Relaxed surfaces of Fe6BP (C2)

Miller indices refer to the conventional cell with roughly a = 12.3 Å, b = 4.3 Å, c = 8.6 Å, beta = 133.2°. A slab's termination, or an adsorbate's site, needn't be the most stable one. Unless it was free, the lattice is the bulk crystal's, which may come from another functional.

A (20-1) slab (4 B, 24 Fe and 4 P atoms, net moment 60 μB), relaxed in r2SCAN:
32
Lattice="4.3275 0 0 -2.1637 6.3622 0 0 0 25.1873" pbc="T T F"
Fe 1.06 0.777 7.204
P 2.038 5.207 7.169
Fe -0.115 4.525 7.329
Fe 2.173 2.921 7.513
B -0.007 2.527 7.851
Fe 3.19 0.68 8.265
Fe 1.056 4.388 9.403
Fe -1.134 5.69 9.399
Fe 1.089 1.723 9.544
Fe 3.222 3.079 9.626
Fe 3.172 0.427 10.687
B 2.151 4.94 11.131
P -0.078 2.29 11.504
Fe -0.06 4.615 11.556
Fe 1.025 0.37 11.899
Fe 2.063 2.91 11.888
Fe 3.189 1.133 13.288
Fe 2.063 4.955 13.299
Fe -0.06 3.251 13.631
P -0.078 5.575 13.683
B 2.151 2.925 14.056
Fe 1.009 1.076 14.5
Fe -1.105 4.787 15.561
Fe 1.089 6.143 15.643
Fe 3.193 2.176 15.788
Fe 1.056 3.477 15.784
Fe 1.026 0.823 16.922
B -0.007 5.339 17.336
Fe 2.173 4.944 17.675
Fe -0.115 3.341 17.858
Fe 3.223 0.726 17.983
P 2.038 2.659 18.018

A (001) slab (4 B, 24 Fe and 4 P atoms, net moment 60.1 μB), relaxed in r2SCAN with the first 12 atoms held:
32
Lattice="4.3275 0 0 -2.1637 6.2226 0 0 0 25.5483" pbc="T T F"
Fe -1.09 5.583 10.782
P 2.087 3.589 11.239
B -0.018 0.995 11.65
Fe -0.093 3.154 11.817
Fe 2.099 1.374 12.015
Fe 1.057 5.442 12.137
Fe -1.107 5.466 13.412
Fe 2.099 3.312 13.534
Fe -0.093 1.531 13.731
B -0.018 3.691 13.898
P 2.087 1.097 14.31
Fe 1.074 5.325 14.766
Fe 1.008 5.844 7.226
Fe -0.024 3.731 7.305
Fe 2.03 2.094 7.636
B 2.142 4.145 7.585
P -0.114 1.505 7.759
Fe -1.101 5.81 8.356
Fe -1.101 3.298 9.327
Fe 1.035 4.538 9.465
Fe 3.18 0.674 9.789
Fe 0.983 1.904 9.853
Fe 0.983 2.781 15.696
Fe -1.147 4.011 15.759
Fe 1.035 0.147 16.084
Fe 3.227 1.388 16.221
Fe 1.063 5.098 17.192
P -0.114 3.181 17.789
Fe 2.03 2.592 17.912
B 2.142 0.54 17.963
Fe -0.024 0.955 18.243
Fe -1.156 5.064 18.322

A (10-1) slab (6 B, 36 Fe and 6 P atoms, net moment 91.3 μB), relaxed in r2SCAN:
48
Lattice="4.3275 0 0 0 9.2506 0 0 0 26.656" pbc="T T F"
P 4.12 7.211 6.998
Fe 1.989 7.885 7.368
Fe 1.063 3.685 7.768
Fe 3.186 5.208 7.975
Fe 0.021 0.097 8.117
B 2.203 0.297 8.596
Fe 3.205 2.471 8.571
Fe 0.971 6.14 8.734
Fe 3.237 7.581 9.309
B 4.294 4.164 9.481
Fe 1.032 1.762 9.558
Fe 2.098 4.223 9.947
Fe 1.07 8.39 10.213
Fe 3.25 0.715 10.431
P 2.091 6.408 10.873
Fe 4.253 5.684 11.012
Fe 4.235 3.199 11.369
P 2.087 2.475 11.48
Fe 3.249 8.148 11.953
Fe 1.034 0.544 12.178
Fe 2.123 4.651 12.392
Fe 1.058 7.111 12.833
B 0.003 4.697 12.939
Fe 3.203 1.319 13.077
Fe 1.039 2.831 13.579
B 2.167 8.704 13.717
Fe 3.222 6.29 13.823
Fe 4.287 8.75 14.264
Fe 3.197 3.607 14.478
Fe 1.085 5.253 14.703
P 4.251 1.675 15.176
Fe 2.072 0.951 15.287
Fe 2.089 7.717 15.644
P 4.255 6.993 15.783
Fe 1.087 3.435 16.225
Fe 3.234 5.011 16.443
Fe 4.261 9.178 16.709
Fe 3.196 2.388 17.097
B 2.13 9.237 17.175
Fe 1.073 5.82 17.347
Fe 3.135 7.261 17.922
Fe 1.042 1.68 18.085
B 0.04 3.853 18.06
Fe 2.185 4.054 18.539
Fe 1.022 8.193 18.681
Fe 3.227 0.466 18.888
Fe 4.152 5.516 19.288
P 1.956 6.19 19.658

A (100) slab (6 B, 36 Fe and 6 P atoms, net moment 90.5 μB), relaxed in r2SCAN:
48
Lattice="4.3275 0 0 0 8.5336 0 0 0 27.2955" pbc="T T F"
P 4.215 3.802 6.96
Fe 1.015 7.275 7.292
Fe 3.257 1.704 7.539
Fe 2.031 4.038 7.829
Fe 3.195 7.801 8.219
Fe 1.057 0.951 8.359
Fe 4.208 5.485 8.581
B 2.105 6.029 8.737
Fe 4.285 3.053 9.238
B 2.162 2.505 9.371
Fe 0.999 7.581 9.831
Fe 3.239 0.79 9.984
Fe 2.078 4.458 10.233
Fe 3.189 6.657 10.581
P 4.27 4.63 10.928
Fe 1.051 1.695 11.004
Fe 3.234 2.722 11.728
P 2.096 8.275 11.72
Fe 1.052 6.199 12.107
Fe 4.239 8.42 12.427
Fe 1.084 3.607 12.75
Fe 3.205 5.309 12.892
B 0.007 1.852 13.341
Fe 2.128 1.318 13.399
Fe 2.128 7.422 13.897
B 0.007 6.887 13.955
Fe 3.205 3.43 14.404
Fe 1.084 5.133 14.545
Fe 4.239 0.32 14.868
Fe 1.052 2.54 15.189
P 2.096 0.465 15.575
Fe 3.234 6.018 15.567
Fe 1.051 7.044 16.291
P 4.27 4.109 16.367
Fe 3.189 2.083 16.715
Fe 2.078 4.282 17.062
Fe 3.239 7.949 17.311
Fe 0.999 1.158 17.465
B 2.162 6.234 17.925
Fe 4.285 5.686 18.058
B 2.105 2.711 18.558
Fe 4.208 3.255 18.715
Fe 1.057 7.789 18.937
Fe 3.195 0.939 19.076
Fe 2.031 4.701 19.467
Fe 3.257 7.036 19.756
Fe 1.015 1.465 20.004
P 4.215 4.937 20.336
